Relaxed structures: P-6m2 TaN(10-10) on F-43m ZnSe(110)

8 cells of TaN(10-10) on 3 of ZnSe(110), with [0001] along [001]; the film is strained by +2.1% and −2.0% in the plane and −0.1% along its normal. The learned potential PET-MAD placed the film on the substrate, for up to three pairs of terminations. DFT then relaxed up to 6 Å on each side of the interface, with the rest of the substrate held and the rest of the film rigid, and the same atoms of each slab alone.

The strained slab of P-6m2 TaN(10-10) alone (40 N and 40 Ta atoms), relaxed in r2SCAN+rVV10:
80
Lattice="0 5.6447 0 -11.9743 0 0 0 0 24" pbc="T T F"
N -10.516 0.042 6.626
N -7.523 0.042 6.627
N -4.529 0.042 6.627
N -1.536 0.042 6.627
N -10.516 2.864 6.627
N -7.523 2.864 6.627
N -4.529 2.864 6.627
N -1.536 2.864 6.627
Ta -9.019 1.453 7.219
Ta -6.026 1.453 7.219
Ta -3.032 1.453 7.219
Ta -0.038 1.453 7.219
Ta -9.019 4.276 7.219
Ta -6.026 4.276 7.219
Ta -3.032 4.276 7.219
Ta -0.038 4.276 7.219
N -9.019 0.042 8.972
N -6.026 0.042 8.972
N -3.032 0.042 8.972
N -0.039 0.042 8.972
N -9.019 2.865 8.972
N -6.026 2.864 8.972
N -3.032 2.865 8.972
N -0.039 2.865 8.972
Ta -10.516 1.453 9.807
Ta -7.522 1.453 9.807
Ta -4.529 1.453 9.807
Ta -1.535 1.453 9.807
Ta -10.516 4.276 9.807
Ta -7.522 4.276 9.807
Ta -4.529 4.276 9.807
Ta -1.535 4.276 9.807
N -10.515 0.042 11.508
N -7.522 0.042 11.508
N -4.528 0.042 11.508
N -1.535 0.042 11.508
N -10.515 2.864 11.508
N -7.522 2.864 11.508
N -4.528 2.864 11.508
N -1.535 2.864 11.508
Ta -9.021 1.453 12.349
Ta -6.028 1.453 12.349
Ta -3.034 1.453 12.349
Ta -0.041 1.453 12.349
Ta -9.021 4.276 12.349
Ta -6.028 4.276 12.349
Ta -3.034 4.276 12.349
Ta -0.041 4.276 12.349
N -9.022 0.041 14.033
N -6.029 0.041 14.033
N -3.035 0.041 14.033
N -0.042 0.041 14.033
N -9.022 2.863 14.033
N -6.029 2.863 14.033
N -3.035 2.863 14.033
N -0.042 2.863 14.033
Ta -10.518 1.453 14.878
Ta -7.524 1.453 14.878
Ta -4.531 1.453 14.878
Ta -1.537 1.453 14.878
Ta -10.518 4.275 14.878
Ta -7.524 4.275 14.878
Ta -4.531 4.275 14.878
Ta -1.537 4.275 14.878
N -10.517 0.04 16.569
N -7.524 0.04 16.569
N -4.53 0.04 16.569
N -1.537 0.04 16.569
N -10.517 2.863 16.569
N -7.524 2.863 16.569
N -4.53 2.863 16.569
N -1.537 2.863 16.569
Ta -9.021 1.454 17.393
Ta -6.027 1.454 17.393
Ta -3.034 1.454 17.393
Ta -0.04 1.454 17.393
Ta -9.021 4.276 17.393
Ta -6.027 4.276 17.393
Ta -3.034 4.276 17.393
Ta -0.04 4.276 17.393
